Relaxed structures: Fm-3m SrS(100) on Pnnm FeSe2(101)

2 cells of SrS(100) on 1 of FeSe2(101), with [010] along [010]; the film is strained by −1.1% and −4.7% in the plane and +1.1% along its normal. The learned potential PET-MAD placed the film on the substrate, for up to three pairs of terminations. DFT then relaxed up to 6 Å on each side of the interface, with the rest of the substrate held and the rest of the film rigid, and the same atoms of each slab alone.

The interface (16 Fe, 12 S, 32 Se and 12 Sr atoms), relaxed in r2SCAN+rVV10:
72
Lattice="5.745 0 0 0 5.9593 0 0 0 53.76" pbc="T T F"
Se 2.106 2.134 7.256
Se 0.755 5.115 7.254
Fe 2.791 0.012 7.98
Fe 0.078 2.991 7.978
Se 4.98 0.79 8.355
Se 3.631 3.77 8.353
Se 2.111 0.094 10.104
Se 0.758 3.074 10.103
Fe 0.002 0.926 10.665
Fe 2.87 3.907 10.664
Se 3.629 1.742 11.278
Se 4.986 4.72 11.279
Se 0.75 0.949 12.913
Se 2.122 3.929 12.913
Fe 2.873 1.764 13.523
Fe 0 4.744 13.523
Se 4.995 2.579 14.133
Se 3.623 5.559 14.133
Se 2.122 1.788 15.772
Se 0.75 4.768 15.772
Fe 0 2.603 16.382
Fe 2.873 5.583 16.382
Se 4.995 0.439 16.992
Se 3.623 3.418 16.992
Se 0.75 2.627 18.631
Se 2.122 5.607 18.631
Fe 0 0.463 19.241
Fe 2.873 3.442 19.241
Se 3.623 1.278 19.851
Se 4.995 4.257 19.851
Se 0.75 0.487 21.49
Se 2.122 3.466 21.49
Fe 2.873 1.302 22.1
Fe 0 4.281 22.1
Se 4.995 2.117 22.71
Se 3.623 5.096 22.71
Se 2.117 1.329 24.348
Se 0.756 4.308 24.348
Fe 5.741 2.139 24.953
Fe 2.875 5.119 24.953
Se 4.992 0.003 25.543
Se 3.624 2.983 25.543
Se 0.763 2.23 27.249
Se 2.108 5.21 27.249
Fe 5.684 0.043 27.7
Fe 2.933 3.023 27.7
Se 3.628 0.914 28.331
Se 4.988 3.894 28.331
S 0.019 0.435 31.218
S 2.843 3.415 31.215
Sr 2.872 0.428 31.308
Sr 5.734 3.408 31.309
S 2.872 0.435 34.308
Sr 5.743 0.434 34.286
Sr 2.862 3.414 34.285
S 5.733 3.415 34.308
Sr 2.866 0.438 37.33
S 5.738 0.438 37.33
S 2.866 3.418 37.33
Sr 5.738 3.418 37.33
S 2.866 0.438 40.375
Sr 5.738 0.438 40.375
Sr 2.866 3.418 40.375
S 5.738 3.418 40.375
Sr 2.869 0.442 43.423
S 5.743 0.442 43.404
S 2.87 3.421 43.404
Sr 5.742 3.421 43.423
S 2.871 0.441 46.441
Sr 5.743 0.44 46.396
Sr 2.87 3.419 46.396
S 5.743 3.42 46.441

The strained slab of Fm-3m SrS(100) alone (12 S and 12 Sr atoms), relaxed in r2SCAN+rVV10:
24
Lattice="5.745 0 0 0 5.9593 0 0 0 28.8" pbc="T T F"
S 5.736 0.454 6.81
S 2.863 3.434 6.811
Sr 2.863 0.453 6.856
Sr 5.736 3.432 6.857
S 2.86 0.454 9.849
Sr 5.733 0.453 9.83
Sr 2.863 3.433 9.829
S 5.734 3.435 9.848
Sr 2.86 0.453 12.879
S 5.732 0.453 12.879
S 2.86 3.432 12.879
Sr 5.732 3.432 12.879
S 2.86 0.453 15.924
Sr 5.732 0.453 15.924
Sr 2.86 3.432 15.924
S 5.732 3.432 15.924
Sr 2.863 0.456 18.972
S 5.737 0.456 18.953
S 2.864 3.436 18.953
Sr 5.736 3.435 18.972
Sr 5.737 0.454 21.945
Sr 2.864 3.434 21.945
S 2.865 0.455 21.99
S 5.737 3.435 21.99
